Relaxed crystal structures

CdZnCr4S8 (F-43m), relaxed in r2SCAN:
{"group": "F-43m", "cell": {"a": 10.147}, "sites": [["Cd", "4a", 0, 0, 0], ["Zn", "4c", 0.25, 0.25, 0.25], ["Cr", "16e", 0.6248, 0.6248, 0.6248], ["S", "16e", 0.3847, 0.3847, 0.3847], ["S", "16e", 0.8599, 0.8599, 0.8599]]}

ZnCr2Se4 (Fd-3m), relaxed in r2SCAN:
{"group": "Fd-3m", "origin": 2, "cell": {"a": 10.536}, "sites": [["Zn", "8a", 0.125, 0.125, 0.125], ["Cr", "16d", 0.5, 0.5, 0.5], ["Se", "32e", 0.2594, 0.2594, 0.2594]]}

CrZnAsSe (P3m1), relaxed in r2SCAN:
{"group": "P3m1", "cell": {"a": 3.81, "c": 6.313}, "sites": [["Cr", "1a", 0, 0, 0], ["As", "1b", "1/3", "2/3", 0.2325], ["Zn", "1c", "2/3", "1/3", 0.4127], ["Se", "1c", "2/3", "1/3", 0.7955]]}

CrZnSbTe (P3m1), relaxed in r2SCAN:
{"group": "P3m1", "cell": {"a": 4.13, "c": 6.794}, "sites": [["Cr", "1a", 0, 0, 0], ["Sb", "1b", "1/3", "2/3", 0.2368], ["Zn", "1c", "2/3", "1/3", 0.4117], ["Te", "1c", "2/3", "1/3", 0.798]]}

Cr3ZnSb3Te (P3m1), relaxed in r2SCAN:
{"group": "P3m1", "cell": {"a": 4.166, "c": 12.281}, "sites": [["Cr", "1a", 0, 0, 0], ["Sb", "1b", "1/3", "2/3", 0.1191], ["Cr", "1a", 0, 0, 0.231], ["Sb", "1c", "2/3", "1/3", 0.3426], ["Cr", "1a", 0, 0, 0.4592], ["Sb", "1b", "1/3", "2/3", 0.5816], ["Zn", "1c", "2/3", "1/3", 0.6762], ["Te", "1c", "2/3", "1/3", 0.8912]]}

ZnCrSe2 (P3m1), relaxed in r2SCAN:
{"group": "P3m1", "cell": {"a": 3.903, "c": 6.497}, "sites": [["Cr", "1a", 0, 0, 0], ["Se", "1b", "1/3", "2/3", 0.2845], ["Zn", "1c", "2/3", "1/3", 0.4529], ["Se", "1c", "2/3", "1/3", 0.8207]]}

ZnCr2TeSe3 (R-3m), relaxed in r2SCAN:
{"group": "R-3m", "cell": {"a": 7.582, "c": 18.723}, "sites": [["Zn", "6c", 0, 0, 0.1101], ["Cr", "3b", 0, 0, 0.5], ["Cr", "9e", 0.5, 0, 0], ["Te", "6c", 0, 0, 0.2496], ["Se", "18h", 0.1825, -0.1825, 0.0774]]}

CrZnSbTe (R3m), relaxed in r2SCAN:
{"group": "R3m", "cell": {"a": 4.158, "c": 19.985}, "sites": [["Cr", "3a", 0, 0, 0], ["Zn", "3a", 0, 0, 0.1368], ["Te", "3a", 0, 0, 0.2662], ["Sb", "3a", 0, 0, 0.7448]]}

Cr4ZnSb4Te (P3m1), relaxed in r2SCAN:
{"group": "P3m1", "cell": {"a": 4.188, "c": 29.59}, "sites": [["Cr", "1a", 0, 0, 0], ["Cr", "1a", 0, 0, 0.0956], ["Cr", "1a", 0, 0, 0.189], ["Cr", "1a", 0, 0, 0.2823], ["Cr", "1a", 0, 0, 0.3756], ["Cr", "1a", 0, 0, 0.4689], ["Cr", "1a", 0, 0, 0.5622], ["Cr", "1a", 0, 0, 0.6552], ["Sb", "1c", "2/3", "1/3", 0.0496], ["Sb", "1b", "1/3", "2/3", 0.1418], ["Sb", "1c", "2/3", "1/3", 0.2357], ["Sb", "1b", "1/3", "2/3", 0.3287], ["Sb", "1c", "2/3", "1/3", 0.4223], ["Sb", "1b", "1/3", "2/3", 0.5156], ["Sb", "1c", "2/3", "1/3", 0.6088], ["Sb", "1b", "1/3", "2/3", 0.7051], ["Zn", "1a", 0, 0, 0.7454], ["Te", "1a", 0, 0, 0.833], ["Zn", "1b", "1/3", "2/3", 0.8659], ["Te", "1b", "1/3", "2/3", 0.9546]]}

CrZnSbTe (P63mc), relaxed in r2SCAN:
{"group": "P6_3mc", "cell": {"a": 4.167, "c": 13.275}, "sites": [["Cr", "2b", "1/3", "2/3", 0], ["Zn", "2b", "1/3", "2/3", 0.2052], ["Te", "2b", "1/3", "2/3", 0.3998], ["Sb", "2a", 0, 0, 0.1173]]}

Cr4ZnSb4Te (R3m), relaxed in r2SCAN:
{"group": "R3m", "cell": {"a": 4.181, "c": 89.28}, "sites": [["Cr", "3a", 0, 0, 0], ["Cr", "3a", 0, 0, 0.0317], ["Cr", "3a", 0, 0, 0.0626], ["Cr", "3a", 0, 0, 0.0935], ["Cr", "3a", 0, 0, 0.1245], ["Cr", "3a", 0, 0, 0.1575], ["Cr", "3a", 0, 0, 0.1884], ["Cr", "3a", 0, 0, 0.2193], ["Sb", "3a", 0, 0, 0.3496], ["Sb", "3a", 0, 0, 0.7137], ["Sb", "3a", 0, 0, 0.4115], ["Sb", "3a", 0, 0, 0.7755], ["Sb", "3a", 0, 0, 0.4743], ["Sb", "3a", 0, 0, 0.8398], ["Sb", "3a", 0, 0, 0.5371], ["Sb", "3a", 0, 0, 0.9023], ["Zn", "3a", 0, 0, 0.2491], ["Te", "3a", 0, 0, 0.278], ["Zn", "3a", 0, 0, 0.6222], ["Te", "3a", 0, 0, 0.6516]]}

Cr6ZnAs6Te (R3m), relaxed in r2SCAN:
{"group": "R3m", "cell": {"a": 3.795, "c": 61.118}, "sites": [["Cr", "3a", 0, 0, 0], ["Cr", "3a", 0, 0, 0.0447], ["Cr", "3a", 0, 0, 0.0891], ["Cr", "3a", 0, 0, 0.1335], ["Cr", "3a", 0, 0, 0.1778], ["Cr", "3a", 0, 0, 0.2222], ["As", "3a", 0, 0, 0.6892], ["As", "3a", 0, 0, 0.4003], ["As", "3a", 0, 0, 0.7778], ["As", "3a", 0, 0, 0.489], ["As", "3a", 0, 0, 0.8664], ["As", "3a", 0, 0, 0.5794], ["Zn", "3a", 0, 0, 0.2657], ["Te", "3a", 0, 0, 0.3082]]}

CrZnSbTe (R3m), relaxed in r2SCAN:
{"group": "R3m", "cell": {"a": 4.101, "c": 20.819}, "sites": [["Cr", "3a", 0, 0, 0], ["Zn", "3a", 0, 0, 0.1471], ["Sb", "3a", 0, 0, 0.2693], ["Te", "3a", 0, 0, 0.7503]]}

ZnCr2TeSe3 (Imm2), relaxed in r2SCAN:
{"group": "Imm2", "cell": {"a": 7.614, "b": 7.572, "c": 10.755}, "sites": [["Zn", "2a", 0, 0, 0.03], ["Zn", "2b", 0, 0.5, 0.7492], ["Cr", "4c", 0.2486, 0, 0.6245], ["Cr", "4d", 0, 0.2356, 0.3812], ["Te", "4c", 0.2635, 0, 0.8761], ["Se", "4d", 0, 0.2748, 0.1453], ["Se", "4c", 0.2387, 0, 0.3862], ["Se", "4d", 0, 0.2277, 0.6178]]}

ZnCr2TeSe3 (R-3m), relaxed in PBEsol:
{"group": "R-3m", "cell": {"a": 7.483, "c": 18.484}, "sites": [["Zn", "6c", 0, 0, 0.1093], ["Cr", "3b", 0, 0, 0.5], ["Cr", "9e", 0.5, 0, 0], ["Te", "6c", 0, 0, 0.2499], ["Se", "18h", 0.1837, -0.1837, 0.0772]]}
